Relaxed structures: amorphous SiO2/HfO2 with an oxide layer of 75% La and 25% Ce

Each slab has the added oxide between SiO2 below and HfO2 above. Learned potentials melted, quenched and relaxed it. DFT then relaxed only its middle, for up to 12 steps.

A slab (Ce2Hf24La6O109Si24), relaxed in r2SCAN:
165
Lattice="10.5 0 0 0 10.5 0 0 0 29" pbc="T T F"
O 7.487 4.775 5.021
O 4.785 4.361 5.13
O 6.222 2.207 5.293
O 2.153 3.563 5.49
O 9.976 4.324 5.454
O 9.567 6.902 5.486
Si 6.265 3.812 5.579
O 1.538 8.068 5.706
O 0.274 1.742 5.779
Si 8.825 5.439 5.783
O 8.296 1.01 5.946
O 9.984 9.557 5.875
O 6.051 10.086 5.853
Si 0.625 3.317 6.024
Si 3.409 4.463 6.013
O 2.889 5.972 6.034
O 4.306 8.141 6.11
Si 10.488 8.053 6.224
Si 6.728 1.001 6.277
Si 9.77 0.587 6.367
Si 2.859 7.511 6.474
Si 5.507 8.925 6.856
O 6.395 3.799 7.199
O 8.242 5.737 7.27
O 6.797 7.999 7.294
O 3.838 4.085 7.547
O 0.604 3.731 7.578
O 6.477 1.127 7.904
O 0.049 7.833 7.875
O 9.853 0.628 7.974
Si 7.15 6.618 8.087
O 2.609 7.785 8.058
Si 5.287 4.387 8.209
O 4.895 9.647 8.174
O 5.663 5.964 8.275
Si 0.334 4.518 8.912
Si 1.276 7.494 8.922
Si 5.444 0.449 9.001
O 1.141 5.843 9.071
Si 9.796 0.039 9.478
O 7.651 6.965 9.55
O 4.092 1.114 9.633
O 9.244 9.021 9.552
O 5.389 3.724 9.656
O 10.003 3.826 9.985
O 0.688 0.271 10.215
O 6.305 0.358 10.363
O 1.367 8.138 10.359
O 8.762 0.861 10.451
Si 8.444 7.98 10.507
Si 7.575 0.132 11.343
Si 3.901 1.125 11.279
Si 5.561 3.754 11.274
O 9.313 6.952 11.38
O 7.583 8.989 11.435
La 0.259 2.356 11.687
O 2.393 1.3 11.769
O 4.792 2.384 11.848
O 4.806 5.126 11.79
O 4.228 10.069 11.832
O 7.021 3.686 11.876
Ce 1.362 9.558 12.078
O 7.75 0.721 12.83
O 0.939 4.114 12.844
O 4.745 7.579 12.911
O 0.097 0.52 13.023
O 0.87 6.78 13.011
Si 9.738 7.111 12.951
O 9.814 8.73 13.123
Si 4.624 5.967 13.171
Si 4.308 9.136 13.198
Si 1.451 5.378 13.633
O 3.11 5.516 13.724
O 2.792 9.141 13.764
O 8.867 6.28 13.974
La 6.914 2.935 14.062
O 5.333 9.946 14.168
O 5.527 5.394 14.388
Hf 9.233 10.303 14.375
O 7.649 8.858 15.042
O 0.99 5.407 15.191
O 5 2.889 15.271
O 2.45 3.127 15.326
Si 6.461 9.886 15.383
O 7.306 0.817 15.458
O 10.025 1.442 15.498
O 0.138 9.465 15.568
Hf 3.863 4.558 15.748
La 7.69 6.45 15.99
O 7.982 3.484 16.064
O 3.647 6.582 16.228
La 1.344 7.503 16.345
La 4.027 1.22 16.363
Ce 0.641 3.52 16.445
O 5.52 9.86 16.68
Hf 0.288 0.331 17.018
O 9.555 7.224 17.112
Hf 7.866 1.958 17.297
O 2.498 4.454 17.449
O 1.901 1.588 17.465
O 5.232 4.679 17.469
O 6.215 7.347 17.595
O 1.878 9.497 17.661
O 8.931 10.414 17.661
O 5.787 1.916 17.875
O 9.985 4.839 17.882
O 9.806 2.24 17.983
Hf 4.473 6.609 18.062
O 2.28 6.841 18.581
La 6.055 9.432 19.039
O 7.612 3.06 19.063
Hf 5.605 3.604 19.127
Hf 9.499 6.741 19.057
O 3.725 2.968 19.426
Hf 2.287 4.816 19.405
O 4.216 8.154 19.371
O 8.142 8.217 19.411
Hf 2.283 1.599 19.465
Hf 9.488 3.76 19.499
Hf 2.299 8.782 19.5
O 0.286 8.244 19.598
Hf 9.316 9.768 19.576
O 1.014 3.155 19.671
O 3.685 0.175 19.805
O 4.262 5.406 19.844
O 0.725 0.277 19.907
O 8.131 5.457 19.856
O 7.708 0.35 20.037
O 0.47 5.562 20.056
O 2.397 4.221 21.606
O 5.899 4.218 21.604
O 9.394 4.22 21.603
O 2.401 9.471 21.61
O 5.895 9.469 21.604
O 9.396 9.469 21.607
O 2.397 1.499 21.802
O 5.895 1.497 21.803
O 9.396 1.496 21.8
O 2.397 6.749 21.8
O 5.897 6.746 21.798
O 9.397 6.748 21.801
Hf 0.646 0.386 22.091
Hf 4.146 0.384 22.092
Hf 7.644 0.384 22.088
Hf 0.646 5.636 22.088
Hf 4.147 5.634 22.087
Hf 7.646 5.634 22.087
Hf 2.397 2.972 23.191
Hf 5.896 2.972 23.191
Hf 9.395 2.972 23.188
Hf 2.398 8.22 23.193
Hf 5.897 8.221 23.189
Hf 9.397 8.221 23.192
O 0.646 1.827 23.615
O 4.144 1.825 23.617
O 7.647 1.826 23.613
O 0.643 4.268 23.562
O 4.148 4.267 23.562
O 7.646 4.269 23.565
O 0.648 7.075 23.615
O 4.148 7.073 23.613
O 7.647 7.075 23.613
O 0.646 9.517 23.566
O 4.15 9.516 23.568
O 7.644 9.518 23.563

A slab (Ce2Hf24La6O109Si24), relaxed in r2SCAN:
165
Lattice="10.5 0 0 0 10.5 0 0 0 30" pbc="T T F"
O 8.751 1.072 5.487
O 0.899 1.515 5.604
O 9.747 3.645 5.695
O 7.981 8.925 5.765
O 6.188 0.344 5.965
O 3.649 1.097 6.019
O 9.071 6.394 5.971
Si 9.928 2.061 6.075
Si 7.746 10.481 6.204
O 7.373 4.471 6.344
Si 8.949 4.845 6.476
Si 2.13 1.106 6.602
Si 8.864 7.868 6.646
O 10.311 8.581 6.725
Si 5.07 1.144 6.817
O 5.533 2.681 6.984
O 1.906 10.106 7.179
Si 6.373 3.944 7.494
O 9.815 1.931 7.704
O 2.064 2.247 7.736
O 8.029 0.079 7.81
O 5.334 5.141 7.835
Si 0.784 9.171 7.862
O 9.45 4.824 8.033
O 8.181 7.773 8.131
O 4.922 0.519 8.317
O 1.421 7.861 8.548
Si 9.256 0.728 8.643
O 7.304 3.575 8.788
O 10.433 10.126 8.874
O 3.167 4.187 8.984
Si 4.35 5.271 9.103
Si 2.384 2.801 9.199
O 3.718 6.763 9.183
Si 8.588 4.446 9.346
Si 8.135 7.438 9.726
Si 2.307 7.26 9.772
Si 4.546 0.442 9.864
O 2.955 0.183 9.994
O 8.627 1.109 10.066
O 8.337 5.868 10.051
O 6.662 7.668 10.319
O 9.302 3.552 10.464
O 5.126 5.035 10.501
O 1.475 6.069 10.518
O 4.951 1.832 10.582
O 1.759 2.485 10.552
O 9.169 8.327 10.597
O 5.257 9.727 10.563
O 2.702 8.305 10.928
Si 8.655 2.268 11.193
O 0.728 9.849 11.195
Si 2.331 9.854 11.265
Si 5.987 8.611 11.427
O 7.168 2.655 11.744
Si 10.162 8.804 11.793
Si 5.623 2.198 12.03
Si 1.051 6.026 12.1
O 7.12 9.351 12.324
O 9.553 1.769 12.424
O 0.279 7.445 12.43
O 5.032 7.801 12.432
Ce 5.061 5.521 12.601
O 0.179 4.866 12.702
O 2.849 10.303 12.709
O 4.703 3.262 12.811
O 5.66 0.874 12.97
O 2.478 6.088 12.97
O 9.605 9.625 13.053
Si 9.505 0.647 13.599
Si 6.721 10.306 13.573
O 6.654 5.477 13.82
La 2.457 1.952 14.011
O 7.979 0.628 14.193
La 9.032 5.618 14.239
La 3.814 8.858 14.509
O 0.152 1.046 14.629
Si 2.569 5.761 14.607
O 4.108 6.266 14.847
O 6.111 9.481 14.796
O 2.454 4.182 14.874
O 3.785 0.632 15.249
O 9.303 7.455 15.331
O 1.517 6.533 15.537
O 1.758 9.392 15.929
O 8.258 4.658 16.129
O 1.834 1.957 16.434
La 5.915 5.21 16.418
Hf 0.268 8.06 16.442
O 8.688 1.744 16.503
Hf 0.04 0.968 16.824
O 9.569 9.715 16.825
La 7.305 10.266 16.835
Hf 2.994 0.163 17.034
O 4.405 9.074 17.035
Ce 2.129 4.127 17.307
O 4.146 3.635 17.377
Hf 8.61 3.4 17.646
O 6.586 3.501 17.662
O 0.079 4.332 17.77
O 1.326 0.141 18.322
O 6.501 6.478 18.341
O 0.192 7.431 18.298
O 3.676 6.384 18.388
O 3.807 1.193 18.583
O 10.049 1.969 18.614
O 6.882 1.3 18.681
Hf 4.986 7.995 18.678
Hf 5.266 2.634 18.923
O 6.619 9.217 18.938
O 2.299 4.142 19.529
O 8.32 4.262 19.554
O 3.876 9.039 19.868
O 9.107 9.542 19.988
Hf 10.473 0.571 20.09
O 5.24 4.299 20.066
Hf 6.985 5.673 20.125
Hf 10.486 7.96 20.146
Hf 3.469 5.62 20.197
Hf 3.11 0.227 20.295
Hf 7.171 0.151 20.263
La 0.063 4.234 20.285
O 1.284 9.474 20.527
O 5.191 1.273 20.71
O 1.578 6.59 20.723
O 5.214 6.824 20.686
O 8.742 6.756 20.712
O 8.688 1.467 20.807
O 1.594 1.654 20.782
O 3.409 0.247 22.38
O 6.913 0.246 22.381
O 10.408 0.252 22.382
O 3.407 5.495 22.384
O 6.909 5.497 22.382
O 10.415 5.503 22.387
O 3.41 2.773 22.577
O 6.912 2.773 22.576
O 10.411 2.78 22.573
O 3.41 8.022 22.579
O 6.912 8.023 22.577
O 10.412 8.028 22.576
Hf 1.658 1.662 22.862
Hf 5.16 1.66 22.864
Hf 8.662 1.66 22.866
Hf 1.66 6.91 22.871
Hf 5.16 6.909 22.868
Hf 8.662 6.911 22.866
Hf 3.41 4.244 23.968
Hf 6.911 4.244 23.966
Hf 10.411 4.246 23.968
Hf 3.411 9.496 23.965
Hf 6.912 9.495 23.965
Hf 10.412 9.498 23.966
O 1.659 0.29 24.335
O 5.16 0.288 24.337
O 8.659 0.289 24.341
O 1.661 5.539 24.347
O 5.159 5.537 24.34
O 8.658 5.538 24.338
O 1.659 3.096 24.392
O 5.161 3.096 24.39
O 8.662 3.097 24.394
O 1.661 8.35 24.395
O 5.161 8.347 24.391
O 8.662 8.347 24.393

A slab (Ce2Hf24La6O109Si24), relaxed in r2SCAN:
165
Lattice="10.5 0 0 0 10.5 0 0 0 30" pbc="T T F"
O 8.5 3.417 5.082
O 6.526 1.433 5.6
Si 7.221 2.867 6.002
O 3.839 0.305 6.17
O 5.876 3.805 6.215
Si 9.366 3.855 6.471
Si 5.399 0.698 6.567
O 9.153 5.465 6.624
O 0.466 3.497 6.691
O 6.089 9.77 6.834
O 1.533 9.385 7.021
Si 2.679 0.043 7.318
O 3.312 3.668 7.315
O 8.234 2.994 7.354
O 7.688 7.738 7.412
O 1.906 1.447 7.55
Si 4.943 3.433 7.525
Si 1.785 3.06 7.617
Si 8.811 6.591 7.745
O 5.182 1.82 7.757
O 10.291 7.312 7.937
Si 6.584 8.789 8.002
Si 1.046 8.331 8.2
O 2.461 7.602 8.643
O 5.242 8.067 8.624
O 5.672 4.279 8.705
O 3.459 9.999 8.664
O 8.081 5.749 8.942
O 1.367 3.552 9.113
O 7.314 9.8 9.051
Si 3.756 8.474 9.196
O 0.505 9.265 9.414
Si 6.8 4.952 9.619
O 0.476 1.317 10.398
O 8.005 1.516 10.38
Si 7.696 10.427 10.497
Si 1.14 2.83 10.572
O 7.561 3.942 10.636
O 5.928 5.908 10.598
Si 0.172 10.24 10.663
O 3.822 8.421 10.787
O 9.119 9.851 10.992
O 2.627 2.608 11.201
O 0.308 3.89 11.397
Si 7.663 2.578 11.546
O 6.5 10.177 11.558
O 0.356 7.139 11.813
La 9.332 5.469 11.976
O 1.014 9.77 11.963
Si 5.485 5.474 12.115
O 4.432 4.208 12.238
O 6.394 2.046 12.323
Si 3.997 8.25 12.369
Si 3.571 2.804 12.481
Si 5.676 0.534 12.746
O 8.744 2.99 12.714
O 4.661 6.775 12.702
Si 0.955 8.321 12.695
O 4.209 1.343 12.781
O 6.794 5.205 12.951
O 2.543 8.009 13.075
O 4.72 9.483 13.082
O 2.773 3.169 13.86
O 8.869 0.784 14.087
O 9.063 6.192 14.147
O 0.199 8.385 14.129
Si 9.237 2.358 14.172
O 6.242 0.471 14.326
O 0.308 2.664 14.317
La 2.97 5.805 14.597
Si 7.709 0.115 15.031
Si 1.761 2.521 15.04
Si 10.128 7.096 14.96
O 7.851 9.033 15.116
La 7.047 5.07 15.307
O 0.873 6.096 15.331
O 8.47 3.026 15.406
O 2.031 1.012 15.5
La 4.002 10.072 15.524
O 3.486 7.755 15.84
O 4.592 5.25 16.036
O 2.063 3.589 16.236
O 6.472 7.006 16.345
O 5.973 3.017 16.383
O 9.631 7.491 16.441
O 7.827 0.638 16.573
O 5.452 9.252 17.112
Ce 7.675 8.451 17.212
Hf 7.647 2.634 17.411
Ce 4.141 3.435 17.413
O 8.305 4.676 17.393
Hf 4.633 7.102 17.368
O 3.975 1.089 17.491
La 0.275 5.748 17.764
O 3.489 5.559 18.334
La 0.887 0.6 18.36
O 9.255 1.911 18.705
O 3.704 8.475 18.707
O 6.535 1.361 18.835
O 6.222 6.726 18.876
O 9.171 7.02 18.871
O 9.621 9.609 18.933
O 6.437 3.853 18.952
Hf 4.729 10.406 18.964
O 2.751 3.212 19.186
Hf 7.859 5.409 19.412
O 6.569 9.34 19.387
O 9.803 4.537 19.455
O 2.697 0.101 19.718
Hf 8.081 0.276 19.651
O 1.55 6.747 19.936
Hf 2.922 5.204 20.264
O 0.754 1.567 20.438
O 4.665 1.42 20.533
Hf 2.745 8.387 20.537
Hf 6.226 2.728 20.628
Hf 9.788 2.965 20.624
Hf 9.637 8.101 20.572
Hf 6.006 7.761 20.657
Hf 2.733 2.064 20.804
O 4.162 6.746 20.813
O 7.842 6.863 20.94
O 8.041 1.677 21.019
O 4.436 3.97 21.123
O 7.893 4.15 21.1
O 0.898 9.092 21.1
O 4.576 9.288 21.107
O 1.279 4.037 21.163
O 8.279 9.44 21.177
O 2.766 2.85 22.768
O 6.263 2.854 22.77
O 9.769 2.858 22.766
O 2.768 8.102 22.759
O 6.267 8.106 22.763
O 9.767 8.108 22.767
O 2.769 0.129 22.961
O 6.269 0.133 22.956
O 9.769 0.134 22.953
O 2.767 5.376 22.955
O 6.269 5.381 22.958
O 9.766 5.385 22.964
Hf 1.014 4.266 23.25
Hf 4.517 4.261 23.249
Hf 1.018 9.516 23.245
Hf 4.519 9.515 23.245
Hf 8.019 9.517 23.246
Hf 8.018 4.268 23.251
Hf 9.769 1.601 24.348
Hf 2.768 6.85 24.343
Hf 6.268 6.852 24.346
Hf 2.768 1.599 24.352
Hf 6.269 1.599 24.351
Hf 9.768 6.855 24.352
O 1.014 2.893 24.724
O 4.513 2.894 24.728
O 8.02 2.893 24.721
O 1.02 8.145 24.718
O 4.517 8.144 24.717
O 8.017 8.146 24.719
O 1.016 0.451 24.774
O 4.521 0.453 24.773
O 8.019 0.451 24.774
O 1.02 5.704 24.775
O 4.518 5.703 24.769
O 8.015 5.705 24.78

A slab (Ce2Hf24La6O109Si24), relaxed in r2SCAN:
165
Lattice="10.5 0 0 0 10.5 0 0 0 29" pbc="T T F"
O 1.021 2.878 5.028
O 8.848 3.365 5.008
O 9.662 0.844 5.159
O 3.728 3.622 5.194
O 1.872 5.429 5.215
O 8.555 5.945 5.238
O 8.934 8.699 5.156
O 5.6 1.878 5.496
Si 10.038 2.383 5.548
O 6.349 4.383 5.49
Si 2.183 3.877 5.624
Si 7.954 4.515 5.754
O 3.03 7.819 5.842
Si 5.149 3.364 5.942
Si 8.817 10.15 5.89
Si 9.135 7.288 5.957
O 4.617 9.996 6.011
O 7.244 10.468 6.007
O 0.26 7.228 6.135
Si 1.817 6.752 6.17
Si 5.798 0.552 6.387
Si 4.233 8.568 6.677
O 5.679 7.827 6.872
O 10.024 2.492 7.176
O 2.139 3.711 7.245
O 8.223 7.359 7.316
O 8.171 4.303 7.37
O 9.385 9.998 7.392
O 4.959 3.397 7.57
O 2.187 6.271 7.682
O 5.723 0.973 7.969
Si 6.803 7.678 8.041
Si 9.48 3.697 8.118
O 0.044 4.913 8.22
O 3.749 8.803 8.191
O 1.15 9.013 8.189
Si 1.66 4.864 8.277
Si 5.362 2.344 8.729
Si 10.202 9.527 8.673
O 6.345 6.415 8.973
O 6.995 8.926 9.089
Si 2.457 8.833 9.171
O 9.456 8.297 9.505
O 6.653 2.868 9.572
O 9.37 3.17 9.616
O 2.2 4.495 9.742
O 10.239 0.213 9.825
O 4.166 2.106 9.786
O 2.339 7.413 9.979
Si 8.052 8.591 10.3
O 2.543 9.92 10.347
Si 6.186 6.365 10.582
Si 9.532 4.012 10.996
O 9.385 5.573 10.976
O 4.695 6.779 11.033
Si 6.73 3.346 11.119
O 6.35 4.908 11.21
O 7.318 7.406 11.166
Si 2.006 4.268 11.331
Si 3.141 7.037 11.316
Si 4.129 2.052 11.416
Si 9.966 10.469 11.444
O 8.517 9.623 11.451
O 0.515 3.697 11.671
O 8.229 3.287 11.789
O 5.64 2.463 11.92
O 3.095 3.23 11.894
O 3.691 0.656 12.041
O 2.322 5.764 11.986
O 0.687 9.465 11.971
Si 2.469 9.902 12.064
O 3.087 8.309 12.329
O 9.824 1.059 12.584
La 10.006 7.005 12.722
O 2.296 10.22 13.694
O 9.771 5.169 14.126
La 9.121 2.895 14.207
O 8.764 7.996 14.445
O 0.971 7.498 14.618
O 5.319 2.409 14.765
La 0.152 10.15 14.79
La 3.202 8.105 14.889
O 5.079 6.662 15.141
O 5.021 9.612 15.053
Ce 3.959 1.069 15.28
O 0.018 1.731 15.301
Ce 6.798 8.27 15.502
La 5.523 4.474 15.932
La 9.999 6.363 16.015
O 7.719 3.3 16.088
O 2.249 9.963 16.172
O 3.319 2.995 16.348
O 7.825 9.999 16.305
O 7.532 6.293 16.408
O 4.168 0.664 17.763
O 1.358 4.889 17.863
O 1.205 8.014 17.864
O 6.527 8.266 17.947
O 9.269 1.227 18.037
Hf 8.102 2.98 17.97
O 9.178 4.872 18.002
O 3.938 5.066 17.971
O 3.749 8.149 18.01
O 9.04 8.114 18.038
Hf 2.555 3.185 18.119
Hf 2.489 9.925 18.134
O 1.646 1.365 18.162
Hf 7.813 10.099 18.29
O 6.596 4.404 18.421
Hf 7.705 6.501 18.407
O 6.725 1.56 18.471
Hf 2.46 6.546 18.491
Hf 5.064 1.051 19.48
Hf 0.08 1.296 19.547
Hf 10.38 8.236 19.54
Hf 5.141 8.297 19.507
Hf 10.433 4.754 19.593
Hf 5.076 4.888 19.604
O 1.031 9.932 19.615
O 4.053 2.976 19.734
O 1.119 3.127 19.776
O 6.234 6.558 19.806
O 6.298 9.954 19.757
O 1.064 6.493 19.93
O 9.048 3.052 19.97
O 9.015 6.471 20.047
O 3.75 9.953 20.012
O 9.049 9.951 19.987
O 3.749 6.513 20.08
O 4.934 1.247 21.689
O 10.181 1.244 21.67
O 4.931 4.745 21.689
O 10.181 4.739 21.674
O 4.934 8.241 21.688
O 10.181 8.244 21.672
O 2.405 1.243 21.876
O 7.652 1.24 21.873
O 2.407 4.739 21.879
O 7.652 4.741 21.867
O 2.408 8.244 21.878
O 7.653 8.24 21.864
Hf 3.523 2.991 22.175
Hf 8.77 2.991 22.151
Hf 3.524 6.492 22.172
Hf 8.772 6.49 22.151
Hf 3.522 9.993 22.171
Hf 8.77 9.99 22.15
Hf 0.929 1.24 23.259
Hf 6.188 1.239 23.271
Hf 0.933 4.738 23.261
Hf 6.189 4.74 23.268
Hf 0.933 8.241 23.259
Hf 6.19 8.238 23.266
O 4.894 2.995 23.648
O 10.138 2.99 23.626
O 4.893 6.492 23.648
O 10.14 6.492 23.626
O 4.893 9.993 23.643
O 10.137 9.996 23.625
O 2.081 2.988 23.696
O 7.337 2.991 23.684
O 2.079 6.491 23.688
O 7.337 6.49 23.682
O 2.078 9.991 23.692
O 7.336 9.985 23.685

A slab (Ce2Hf24La6O109Si24), relaxed in r2SCAN:
165
Lattice="10.5 0 0 0 10.5 0 0 0 30" pbc="T T F"
O 0.058 4.29 5.367
O 0.013 8.662 5.359
O 8.322 10.027 5.438
O 9.067 2.102 5.475
O 1.52 6.485 5.61
O 8.272 7.332 5.633
O 2.605 4.09 5.732
O 2.578 8.879 5.699
O 6.614 1.457 5.756
O 8.034 4.657 5.829
Si 9.26 3.594 6.036
Si 9.034 8.709 6.008
Si 8.101 0.973 6.112
Si 1.323 4.971 6.107
Si 1.286 8.006 6.087
O 4.821 10.1 6.122
O 4.25 2.17 6.216
O 4.728 7.453 6.253
Si 3.943 8.838 6.549
Si 5.319 1.043 6.612
Si 3.852 3.66 6.644
O 4.949 4.838 6.554
Si 8.076 6.075 6.636
Si 5.199 6.271 7.259
O 6.773 6.34 7.52
O 9.126 8.83 7.633
O 8.233 0.871 7.734
O 9.481 3.463 7.653
O 1.112 4.947 7.735
O 9.29 6.03 7.718
O 1.049 8.034 7.7
O 3.565 8.89 8.128
O 5.707 0.946 8.202
O 3.523 3.583 8.204
Si 10.117 4.784 8.357
Si 10.39 8.672 8.636
O 0.359 10.231 8.623
O 4.507 6.543 8.706
Si 7.152 0.854 8.953
O 1.491 1.993 8.981
Si 2.736 2.932 9.393
Si 3.726 7.829 9.359
Si 0.758 0.743 9.773
O 7.096 2.258 9.889
O 10.146 4.782 9.973
O 2.33 7.574 10.132
O 10.082 8.071 10.065
O 7.7 10.303 10.11
O 2.344 4.251 10.234
O 3.734 2.079 10.324
O 9.903 1.262 10.526
O 4.706 8.208 10.623
O 1.531 10.348 10.888
Si 8.767 0.375 11.279
Si 7.067 2.646 11.484
Si 2.768 4.838 11.646
Si 10.373 5.072 11.55
Ce 0.976 8.367 11.609
Si 4.046 2.183 11.89
O 7.519 4.112 11.935
O 4.019 5.842 11.888
Si 4.902 7.251 11.931
O 1.395 5.654 11.993
O 5.59 2.457 12.147
O 9.471 6.259 12.146
O 6.489 6.956 12.063
O 7.899 1.41 12.21
O 9.365 9.802 12.344
O 10.212 3.704 12.428
O 3.737 0.707 12.47
O 3.245 3.51 12.528
Hf 7.733 5.765 13.135
O 4.525 7.999 13.304
O 1.738 9.43 13.468
Si 2.824 0.123 13.667
La 6.602 9.138 13.684
Si 10.185 3.759 14.067
O 2.02 1.404 14.283
O 7.914 7.471 14.354
O 1.089 4.387 14.542
O 6.201 5.293 14.531
La 10.302 0.161 14.641
O 9.049 4.814 14.669
O 9.811 2.352 14.768
Ce 4.163 5.156 14.838
O 3.859 10.301 14.886
O 2.486 6.551 15.411
O 7.94 0.099 15.455
O 3.643 3.381 15.729
O 5.804 8.781 15.908
Hf 3.186 1.444 16.063
Hf 0.789 5.631 16.092
O 1.522 10.408 16.329
La 7.405 6.757 16.532
La 3.453 8.442 16.498
O 5.14 1.223 16.744
O 4.902 6.171 16.866
O 10.026 6.938 16.879
Hf 6.674 10.322 16.882
La 8.712 2.95 17.003
O 0.285 3.994 17.22
O 2.342 2.05 17.86
O 7.575 4.759 17.851
O 1.809 5.863 17.938
O 9.947 1.118 18.095
O 7.322 8.791 18.061
O 3.46 10.283 18.178
Hf 1.233 0.285 18.314
O 7.17 1.151 18.425
Hf 1.818 3.861 18.615
O 1.41 8.759 18.596
Hf 4.69 5.909 18.793
Hf 0.449 7.101 18.837
O 3.805 4.1 18.922
La 4.902 1.828 19.035
O 3.821 7.624 19.013
O 8.803 3.11 19.515
O 6.424 6.528 19.494
O 9.03 6.665 19.513
Hf 8.701 1.089 19.787
Hf 7.883 4.842 19.914
Hf 7.833 8.18 19.865
O 9.248 9.597 19.914
Hf 3.336 9.29 19.991
O 1.726 0.317 20.271
O 1.157 3.404 20.318
O 5.017 10.342 20.33
O 6.169 3.678 20.364
O 1.036 6.447 20.566
O 7.349 0.954 21.366
O 9.881 1.41 21.566
O 9.512 4.695 21.686
O 2.285 8.915 21.677
O 7.358 5.799 21.8
O 3.942 5.013 21.916
O 7.531 8.63 21.856
O 4.846 8.388 21.997
Hf 0.449 3.182 22.162
Hf 5.433 3.495 22.183
Hf 0.735 10.337 22.197
O 4.739 1.573 22.338
Hf 5.875 10.233 22.265
Hf 0.341 6.444 22.419
O 10.383 8.413 22.534
O 1.762 1.733 22.689
Hf 6.013 6.917 22.945
Hf 8.433 1.418 23.108
O 7.066 2.913 23.229
O 1.377 4.639 23.168
Hf 8.222 4.726 23.325
Hf 3.221 8.553 23.4
O 5.943 4.989 23.631
O 1.925 6.967 23.626
Hf 8.606 8.697 23.566
Hf 3.231 5.226 23.731
O 9.754 10.469 23.718
Hf 3.348 1.324 23.771
O 9.529 3.107 23.75
O 9.305 6.386 23.811
O 7.255 10.375 23.773
O 2.026 10.116 23.93
O 4.539 10.134 23.891
O 3.679 3.274 24.245
O 4.31 6.939 24.164
O 7.072 7.675 24.338

A slab (Ce2Hf24La6O109Si24), relaxed in r2SCAN:
165
Lattice="10.5 0 0 0 10.5 0 0 0 29" pbc="T T F"
O 4.976 3.59 5.075
O 7.311 4.863 5.127
O 5.118 6.359 5.135
O 6.064 8.851 5.187
O 5.819 0.955 5.276
O 8.28 0.032 5.408
O 8.697 2.614 5.381
O 0.345 1.408 5.454
O 3.318 1.573 5.553
Si 5.746 4.946 5.591
Si 4.845 2.131 5.827
O 3.46 8.271 5.79
Si 6.719 10.214 5.812
Si 8.514 4.124 5.939
O 9.864 5.05 5.885
Si 5.002 7.804 5.865
Si 9.296 1.217 5.957
Si 1.825 1.175 6.131
O 1.703 10.051 6.137
O 1.164 7.209 6.342
Si 2.095 8.552 6.617
Si 0.31 5.913 6.916
O 5.679 4.941 7.224
O 5.481 2.404 7.337
O 1.847 2.175 7.419
O 7.958 3.794 7.435
O 6.62 9.999 7.449
O 5.318 7.782 7.465
O 9.252 0.925 7.587
O 1.253 4.799 7.649
Si 6.4 3.652 7.908
O 9.771 6.56 7.942
O 2.117 8.838 8.216
Si 1.799 3.466 8.398
Si 5.643 9.071 8.398
O 8.858 8.914 8.616
O 4.357 10.012 8.716
Si 8.843 0.134 8.957
Si 9.325 7.444 9.243
O 0.475 3.15 9.288
O 3.107 3.314 9.338
Si 2.945 9.6 9.337
O 2.371 0.614 9.515
O 6.445 3.285 9.505
O 7.419 0.77 9.569
O 6.097 8.606 9.846
O 10.085 0.627 10.018
O 7.987 6.864 9.953
Si 3.086 1.914 10.205
Si 6.365 1.856 10.325
O 4.65 1.547 10.511
Si 0.165 2.175 10.515
O 10.443 7.389 10.452
O 2.812 8.883 10.739
Si 6.869 7.612 10.883
O 1.744 2.056 11.243
O 5.916 6.417 11.414
O 9.612 2.776 11.485
O 6.723 1.807 11.87
Ce 1.348 10.098 11.927
Si 10.415 7.111 12.112
O 7.246 8.608 12.092
O 9.095 6.327 12.61
O 1.22 6.373 12.733
La 8.257 3.991 12.78
O 3.697 5.978 12.801
O 10.412 8.599 12.779
Si 5.297 6.056 12.885
La 5.616 10.345 12.896
O 2.999 10.346 13.028
O 5.836 4.582 13.278
O 0.38 0.769 13.539
Si 2.45 6.248 13.804
O 5.753 7.248 13.929
O 9.981 3.391 14.311
La 8.189 7.911 14.327
O 7.53 10.231 14.274
Si 0.042 1.929 14.633
O 7.23 2.332 14.582
O 2.814 7.578 14.694
O 2.242 4.991 14.825
O 7.77 5.183 14.982
O 4.598 9.988 15.174
Si 7.812 0.98 15.287
Hf 6.103 3.939 15.279
La 1.896 9.974 15.29
O 1.471 2.035 15.428
O 4.418 2.574 15.507
O 9.4 1.195 15.595
O 0.297 8.509 15.921
Ce 4.752 7.652 15.993
O 4.981 5.446 16.061
Hf 2.595 3.572 16.156
O 6.728 8.211 16.39
La 9.414 4.62 16.495
O 6.905 0.69 16.615
Hf 4.801 0.835 16.563
O 2.945 0.488 17.233
O 6.637 3.654 17.185
O 1.132 3.992 17.398
Hf 0.188 8.182 17.844
O 3.912 3.653 17.857
O 9.389 6.616 17.884
O 9.063 9.522 17.884
Hf 5.443 5.062 18.146
O 4.515 6.84 18.14
O 9.286 3.157 18.152
Hf 6.987 9.458 18.155
O 5.016 10.049 18.176
O 1.815 7.164 18.268
O 1.052 9.869 18.915
O 7.114 5.182 19.249
Hf 0.423 3.455 19.324
Hf 3.089 10.422 19.322
O 7.621 0.454 19.369
O 1.89 1.983 19.43
O 7.069 7.987 19.397
La 7.618 2.76 19.6
Hf 3.094 6.671 19.629
Hf 8.456 6.593 19.712
Hf 9.559 10.289 19.677
Hf 3.376 3.22 19.775
O 1.977 4.746 19.853
O 3.59 8.586 20.043
O 4.416 1.475 20.115
O 4.564 4.979 20.09
O 9.876 1.714 20.227
O 9.72 4.907 20.23
O 9.778 8.304 20.181
O 3.246 3.234 21.84
O 8.497 3.23 21.839
O 3.249 6.727 21.834
O 8.496 6.732 21.834
O 3.246 10.243 21.832
O 8.495 10.242 21.83
O 0.522 3.232 22.038
O 5.772 3.229 22.028
O 0.519 6.729 22.031
O 5.77 6.725 22.035
O 0.519 10.234 22.028
O 5.769 10.228 22.032
Hf 4.653 1.479 22.32
Hf 9.903 1.482 22.323
Hf 4.654 4.976 22.325
Hf 9.905 4.979 22.326
Hf 4.659 8.477 22.321
Hf 9.906 8.482 22.318
Hf 1.99 3.23 23.425
Hf 7.237 3.226 23.421
Hf 1.991 6.729 23.417
Hf 7.242 6.726 23.42
Hf 1.99 10.234 23.415
Hf 7.242 10.231 23.417
O 0.837 1.479 23.849
O 3.279 1.482 23.794
O 6.086 1.479 23.846
O 8.528 1.479 23.795
O 3.281 4.981 23.798
O 8.529 4.981 23.794
O 0.844 8.482 23.84
O 3.283 8.483 23.787
O 6.095 8.477 23.846
O 8.534 8.483 23.787
O 0.841 4.983 23.852
O 6.089 4.975 23.85
